Relaxed surfaces of ZrAlZn2 (P4/mmm)

Miller indices refer to the conventional cell with roughly a = 4.0 Å, c = 4.1 Å. A slab's termination, or an adsorbate's site, needn't be the most stable one. Unless it was free, the lattice is the bulk crystal's, which may come from another functional.

A (001) slab (2 Al, 4 Zn and 2 Zr atoms), relaxed in RPBE with the first 4 atoms held:
8
Lattice="4.0805 0 0 0 4.0805 0 0 0 21.2426" pbc="T T F"
Zr 0 0 6.318
Al 2.04 2.04 6.315
Zn 2.04 0 8.331
Zn 0 2.04 8.331
Al 2.04 2.04 10.326
Zr 0 0 10.444
Zn 2.04 0 12.359
Zn 0 2.04 12.359

A (001) slab (2 Al, 4 Zn and 2 Zr atoms), relaxed in RPBE with the first 4 atoms held:
8
Lattice="4.0805 0 0 0 4.0805 0 0 0 21.2426" pbc="T T F"
Zn 2.04 0 6.384
Zn 0 2.04 6.384
Zr 0 0 8.331
Al 2.04 2.04 8.331
Zn 2.04 0 10.419
Zn 0 2.04 10.419
Zr 0 0 12.428
Al 2.04 2.04 12.431

A (001) slab with Cl added as an adsorbate (4 Al, 1 Cl, 8 Zn and 4 Zr atoms), relaxed in RPBE with the first 8 atoms held:
17
Lattice="4.0805 4.0805 0 -4.0805 4.0805 0 0 0 21.2426" pbc="T T F"
Zn 0 2.04 6.384
Zn -2.04 4.08 6.384
Zn 2.04 4.08 6.384
Zn 0 6.121 6.384
Zr 0 0 8.331
Al -2.04 2.04 8.331
Al 2.04 2.04 8.331
Zr 0 4.08 8.331
Zn 0 2.015 10.437
Zn -2.065 4.081 10.437
Zn 2.065 4.081 10.437
Zn 0 6.146 10.437
Al -2.04 2.041 12.333
Al 2.04 2.041 12.333
Zr 0 4.081 12.403
Zr 0 0.001 12.757
Cl 0 0.003 15.132

A (001) slab with Cl added as an adsorbate (4 Al, 1 Cl, 8 Zn and 4 Zr atoms), relaxed in RPBE with the first 8 atoms held:
17
Lattice="4.0805 4.0805 0 -4.0805 4.0805 0 0 0 21.2426" pbc="T T F"
Zn 0 2.04 6.384
Zn -2.04 4.08 6.384
Zn 2.04 4.08 6.384
Zn 0 6.121 6.384
Zr 0 0 8.331
Al -2.04 2.04 8.331
Al 2.04 2.04 8.331
Zr 0 4.08 8.331
Zn 0 2.04 10.429
Zn -2.04 4.082 10.428
Zn 2.04 4.079 10.428
Zn -0.001 6.121 10.393
Al -1.868 6.121 12.342
Al 1.868 6.121 12.337
Zr -0.001 0.121 12.533
Zr -0.001 3.96 12.533
Cl -0.001 2.04 14.487

A (001) slab with OH added as an adsorbate (4 Al, 1 H, 1 O, 8 Zn and 4 Zr atoms), relaxed in RPBE with the first 8 atoms held:
18
Lattice="4.0805 4.0805 0 -4.0805 4.0805 0 0 0 21.2426" pbc="T T F"
Zn 0 2.04 6.384
Zn -2.04 4.08 6.384
Zn 2.04 4.08 6.384
Zn 0 6.121 6.384
Zr 0 0 8.331
Al -2.04 2.04 8.331
Al 2.04 2.04 8.331
Zr 0 4.08 8.331
Zn -0.004 2.011 10.443
Zn -2.072 4.086 10.44
Zn 2.07 4.085 10.442
Zn -0.003 6.154 10.44
Al 2.038 2.045 12.349
Al -2.048 2.049 12.351
Zr -0.004 4.086 12.392
Zr -0.011 0.014 12.835
O -0.054 0.068 14.775
H -0.325 0.413 15.633

A (001) slab with OH added as an adsorbate (4 Al, 1 H, 1 O, 8 Zn and 4 Zr atoms), relaxed in RPBE with the first 8 atoms held:
18
Lattice="4.0805 4.0805 0 -4.0805 4.0805 0 0 0 21.2426" pbc="T T F"
Zn 0 2.04 6.384
Zn -2.04 4.08 6.384
Zn 2.04 4.08 6.384
Zn 0 6.121 6.384
Zr 0 0 8.331
Al -2.04 2.04 8.331
Al 2.04 2.04 8.331
Zr 0 4.08 8.331
Zn 0.012 2.04 10.388
Zn 2.044 4.029 10.431
Zn -2.036 4.132 10.431
Zn 0.05 6.121 10.383
Al 1.882 6.121 12.35
Zr 0.011 0.127 12.474
Zr 0.011 3.953 12.474
Al -1.842 6.121 12.46
O 0.692 2.04 13.748
H 1.043 2.04 14.656

A (001) slab (4 Al, 8 Zn and 4 Zr atoms), relaxed in RPBE with the first 8 atoms held:
16
Lattice="4.0805 4.0805 0 -4.0805 4.0805 0 0 0 21.2426" pbc="T T F"
Zn 0 2.04 6.384
Zn -2.04 4.08 6.384
Zn 2.04 4.08 6.384
Zn 0 6.121 6.384
Zr 0 0 8.331
Al -2.04 2.04 8.331
Al 2.04 2.04 8.331
Zr 0 4.08 8.331
Zn 0 2.04 10.42
Zn -2.04 4.081 10.42
Zn 2.04 4.081 10.42
Zn 0 6.121 10.42
Zr 0 0 12.434
Al -2.04 2.04 12.437
Al 2.04 2.04 12.437
Zr 0 4.081 12.434
